Relaxed point defects in Sr4Al6WO16 (I-43m)

Each is one defect in a periodic cell, named by the atoms that it adds and removes. Nearby atoms may have rearranged, and its site needn't be the most stable one. Unless it was free, the lattice is the bulk crystal's, which may come from another functional.

One interstitial Co atom (Al12CoO32Sr8W2, charge +4, atomic moments summing to 1 μB), loosely relaxed in r2SCAN:
55
Lattice="0 0 -9.5329 0 9.5329 0 9.5329 0 0" pbc="T T T"
W 0.036 9.518 -8.715
O 1.499 4.719 -8.198
O 4.853 8.136 -8.232
O 4.622 1.59 -8.1
O 8.028 4.987 -8.092
Sr 2.396 2.53 -7.461
O 8.651 0.874 -7.436
O 0.911 8.605 -7.42
Al 4.754 0.056 -7.279
Al 0.03 4.832 -7.261
Sr 6.846 7.033 -7.329
Sr 2.755 6.859 -7.165
Sr 6.913 2.682 -7.082
O 9.308 3.369 -6.351
O 6.19 0.248 -6.323
O 4.912 5.593 -6.278
O 0.44 6.13 -6.181
O 3.415 9.185 -6.244
Co 0.018 9.53 -5.848
O 1.349 1.341 -5.455
O 8.172 8.152 -5.391
O 3.22 3.465 -5.208
Al 2.519 0.099 -4.888
Al 0.094 2.532 -4.917
W 4.643 4.484 -4.882
Al 9.5 7.061 -4.859
Al 7.058 9.498 -4.901
O 8.498 1.079 -4.829
O 1.075 8.507 -4.772
O 6.099 3.438 -4.657
O 4.307 5.441 -3.421
O 3.215 0.143 -3.324
O 0.057 3.225 -3.347
O 9.443 6.384 -3.29
O 6.371 9.522 -3.334
Al 4.795 0.068 -2.497
Sr 7.049 2.56 -2.477
Al -0.001 4.796 -2.489
Sr 2.598 7.006 -2.496
Sr 2.321 2.351 -2.152
Sr 7.265 7.294 -2.087
O 1.533 4.81 -1.672
O 4.779 8.069 -1.675
O 4.827 1.579 -1.622
O 8.028 4.775 -1.605
O 3.365 3.405 -0.161
Al 2.389 4.851 -0.154
Al 4.736 7.213 -0.163
O 8.533 8.51 -0.2
O 1.1 1.069 -0.101
Al 4.819 2.436 -0.09
Al 7.171 4.784 -0.077
O 6.179 6.227 -0.131
O 3.18 6.413 -0.113
O 6.385 3.219 -0.014

One interstitial F atom (Al12FO32Sr8W2, charge -1), loosely relaxed in r2SCAN:
55
Lattice="0 0 -9.5329 0 9.5329 0 9.5329 0 0" pbc="T T T"
Al 4.761 2.283 -9.529
O 3.282 3.2 -9.466
Al 2.388 4.691 -9.52
Al 7.158 4.679 -9.527
O 6.306 6.206 -9.468
W 0.057 9.357 -9.5
O 8.181 0.313 -8.507
O 1.202 8.483 -8.467
O 4.735 8.07 -8.186
O 4.822 1.457 -8.007
O 8.023 4.572 -8.02
O 1.565 4.746 -7.972
Sr 7.132 2.22 -7.218
Al 0.009 4.689 -7.157
Al 4.757 9.473 -7.171
Sr 2.566 7.028 -7.057
Sr 7.069 7.14 -7.144
Sr 2.613 2.443 -7.006
O 0.099 3.181 -6.285
O 9.425 6.215 -6.324
O 6.226 9.398 -6.243
O 3.28 9.501 -6.248
O 4.714 3.447 -5.98
O 5.041 6.179 -6.05
O 7.978 1.484 -4.875
W 4.781 4.859 -4.864
Al 9.523 2.309 -4.778
Al 9.511 7.068 -4.811
O 1.476 7.962 -4.822
Al 2.37 9.455 -4.76
Al 7.13 9.487 -4.757
O 1.509 1.441 -4.727
O 8.02 7.983 -4.731
O 3.212 5.399 -4.192
O 6.271 4.998 -3.845
F 4.464 3.212 -3.386
O 0.035 6.115 -3.353
O 6.25 0.055 -3.264
O 9.443 3.162 -3.266
O 3.221 9.373 -3.237
Sr 6.784 2.659 -2.664
Sr 2.34 6.967 -2.474
Al 9.53 4.657 -2.394
Sr 7.226 7.004 -2.436
Al 4.755 9.399 -2.388
Sr 2.393 2.294 -2.339
O 4.839 7.806 -1.659
O 1.488 4.661 -1.482
O 8.053 4.741 -1.479
O 4.664 1.281 -1.394
O 9.088 8.261 -1.286
O 0.87 1.248 -0.65
O 6.248 3.192 -0.13
O 3.296 6.173 -0.057
Al 4.787 7.07 -0.072

One interstitial F atom (Al12FO32Sr8W2, charge +1), loosely relaxed in r2SCAN:
55
Lattice="0 0 -9.5329 0 9.5329 0 9.5329 0 0" pbc="T T T"
Al 7.142 4.802 -9.522
O 6.261 6.306 -9.509
Al 4.768 7.188 -9.455
O 8.017 0.61 -8.571
O 1.324 9.495 -8.48
O 4.758 1.418 -8.176
O 7.972 4.784 -7.986
O 1.535 4.874 -8.031
O 4.716 8.041 -7.954
Sr 2.28 7.405 -7.295
Sr 2.45 2.307 -7.195
Sr 7.029 2.386 -7.157
Al 0 4.822 -7.191
Al 4.765 0.038 -7.12
Sr 6.983 7.125 -7.014
O 0.044 3.269 -6.396
O 9.49 6.352 -6.334
O 6.232 0.035 -6.201
O 3.278 0.076 -6.232
O 5.028 5.945 -5.986
O 4.634 3.109 -5.837
Al 2.368 0.052 -4.757
O 1.497 1.564 -4.805
O 8.04 1.589 -4.842
Al 0.008 2.47 -4.849
W 4.831 4.587 -4.849
Al 0.009 7.198 -4.801
O 1.536 8.048 -4.839
O 8.036 8.081 -4.766
Al 7.182 0.073 -4.748
O 6.296 4.413 -3.847
O 3.384 4.772 -3.795
F 4.903 7.632 -3.473
O 0 3.411 -3.391
O 0.048 6.328 -3.303
O 3.166 0.086 -3.205
O 6.438 0.168 -3.17
Sr 2.598 6.926 -2.653
Al 4.798 9.467 -2.54
Sr 2.274 2.449 -2.415
Sr 7.272 2.496 -2.406
Al 0.01 4.845 -2.404
Sr 7.209 7.193 -2.347
O 4.756 1.547 -1.651
O 1.497 4.786 -1.502
O 8.087 4.821 -1.449
O 0.176 1.441 -1.237
O 4.843 8.346 -1.196
O 9.051 8.155 -0.846
Al 4.761 2.372 -0.1
O 3.271 6.319 -0.088
W 9.425 0.152 -0.023
O 3.249 3.266 -0.022
O 6.242 3.302 -0.049
Al 2.397 4.804 -0.016

N in place of one O atom (Al12NO31Sr8W2, charge -1), loosely relaxed in r2SCAN:
54
Lattice="0 0 -9.5329 0 9.5329 0 9.5329 0 0" pbc="T T T"
O 3.288 3.313 -9.491
O 6.257 6.273 -9.406
O 0.99 8.333 -8.713
O 8.49 0.852 -8.343
O 1.421 4.818 -8.087
O 4.834 1.54 -8.049
O 7.942 4.658 -7.996
O 4.679 8.036 -8.024
Al 4.74 0.027 -7.17
Al 9.48 4.756 -7.171
Sr 2.416 7.032 -7.181
Sr 7.093 2.382 -7.043
Sr 2.587 2.682 -7.041
Sr 6.897 6.98 -6.874
O 3.255 0.157 -6.285
O 0.102 3.281 -6.257
N 3.939 4.837 -6.309
O 9.401 6.247 -6.278
O 6.232 9.459 -6.267
O 1.562 7.986 -4.892
Al 2.387 0.005 -4.786
Al 7.157 0.007 -4.792
O 8.095 1.465 -4.831
Al 0.034 2.384 -4.768
W 4.793 4.768 -4.769
Al 0.024 7.161 -4.804
O 1.566 1.554 -4.663
O 5.79 3.233 -4.721
O 8.098 8.091 -4.737
O 5.897 6.224 -4.643
O 3.594 4.781 -3.385
O 6.235 0.076 -3.312
O 9.425 3.283 -3.276
O 0.086 6.271 -3.302
O 3.248 9.377 -3.28
Sr 7.005 2.456 -2.614
Sr 2.512 6.916 -2.521
Sr 7.15 7.2 -2.483
Sr 2.392 2.516 -2.381
Al 9.477 4.787 -2.396
Al 4.741 9.518 -2.408
O 4.677 1.515 -1.557
O 7.945 4.875 -1.563
O 1.405 4.732 -1.463
O 4.846 8.009 -1.526
O 8.527 8.78 -1.238
O 1.075 1.223 -0.783
O 6.273 3.255 -0.168
O 3.264 6.266 -0.111
W 0.003 0.035 -0.002
Al 4.769 2.395 -0.043
Al 2.355 4.783 -0.015
Al 7.12 4.768 -0.014
Al 4.766 7.153 -0.003

N in place of one O atom (Al12NO31Sr8W2, atomic moments summing to 0.7 μB), loosely relaxed in r2SCAN:
54
Lattice="0 0 -9.5329 0 9.5329 0 9.5329 0 0" pbc="T T T"
O 3.319 3.326 -9.519
O 6.315 6.321 -9.489
O 0.984 8.115 -9.168
O 8.49 0.418 -8.156
O 1.408 4.798 -8.118
O 4.801 1.534 -8.039
O 7.936 4.722 -7.982
O 4.716 8.03 -8.032
Sr 2.335 7.112 -7.269
Al 4.728 0.018 -7.166
Sr 2.399 2.484 -7.228
Al 9.484 4.773 -7.175
Sr 7.178 2.299 -7.119
Sr 7.069 7.161 -7.014
O 3.198 0.072 -6.334
O 0.044 3.263 -6.297
O 9.476 6.281 -6.294
N 3.741 4.647 -6.236
O 6.206 9.506 -6.248
O 5.868 6.255 -4.903
Al 2.38 0.01 -4.787
Al 7.148 0.017 -4.788
O 8.081 1.48 -4.813
Al 0.027 2.392 -4.782
Al 0.033 7.167 -4.791
O 1.573 7.986 -4.836
O 8.101 8.101 -4.762
O 1.557 1.557 -4.73
W 4.821 4.817 -4.71
O 5.853 3.368 -4.55
O 3.661 4.979 -3.373
O 6.212 0.047 -3.323
O 9.478 3.269 -3.271
O 0.039 6.3 -3.272
O 3.201 9.488 -3.24
Sr 7.098 2.37 -2.523
Al 4.732 0.007 -2.408
Al 9.493 4.785 -2.4
Sr 2.419 7.05 -2.377
Sr 7.198 7.274 -2.442
Sr 2.331 2.426 -2.301
O 7.964 4.837 -1.563
O 4.715 1.527 -1.541
O 1.445 4.753 -1.497
O 4.801 8.022 -1.538
O 8.512 9.207 -1.442
O 1.083 1.39 -0.364
O 6.323 3.232 -0.083
O 3.305 6.249 -0.057
W 9.528 0.019 -0.015
Al 4.793 2.401 -0.026
Al 2.371 4.782 -0.028
Al 7.141 4.779 -0.015
Al 4.79 7.159 -0.015

N in place of one O atom (Al12NO31Sr8W2, charge +1), loosely relaxed in r2SCAN:
54
Lattice="0 0 -9.5329 0 9.5329 0 9.5329 0 0" pbc="T T T"
Al 7.239 4.872 -9.523
O 6.428 6.431 -9.52
Al 4.869 7.24 -9.522
W 9.523 0.013 -9.374
O 1.274 1.276 -9.407
O 8.077 0.558 -8.497
O 0.531 8.086 -8.502
O 4.845 1.551 -8.08
O 1.543 4.847 -8.088
O 8.058 4.863 -7.977
O 4.858 8.061 -7.979
Sr 2.469 2.472 -7.413
Sr 7.442 7.448 -7.298
Al 4.824 0.067 -7.16
Al 0.065 4.824 -7.161
Sr 7.104 2.463 -7.105
Sr 2.454 7.112 -7.123
O 4.229 4.27 -6.625
O 3.276 0.109 -6.333
O 0.108 3.279 -6.33
O 6.27 0.108 -6.196
O 0.109 6.273 -6.2
W 4.048 4.025 -4.877
Al 2.547 0.04 -4.775
O 8.229 1.48 -4.805
Al 0.044 2.544 -4.774
O 8.029 8.026 -4.788
O 1.492 8.216 -4.806
Al 7.225 0.052 -4.748
O 1.736 1.732 -4.68
Al 0.056 7.223 -4.749
N 2.753 2.745 -4.634
O 5.658 3.523 -4.255
O 3.577 5.615 -4.184
O 3.328 0.005 -3.238
O 6.379 0.128 -3.227
O 0.006 3.327 -3.238
O 0.126 6.378 -3.228
Sr 7.091 2.555 -2.506
Sr 2.561 7.088 -2.506
Al 4.856 0.081 -2.377
Al 0.079 4.855 -2.376
Sr 7.373 7.377 -2.277
Sr 2.285 2.287 -1.996
O 4.778 1.6 -1.524
O 1.597 4.776 -1.524
O 8.099 4.91 -1.513
O 4.904 8.102 -1.512
O 9.077 9.092 -1.503
Al 4.886 2.48 -0.021
O 6.392 3.343 -0.047
O 3.407 3.407 -0.033
Al 2.478 4.885 -0.023
O 3.337 6.394 -0.048
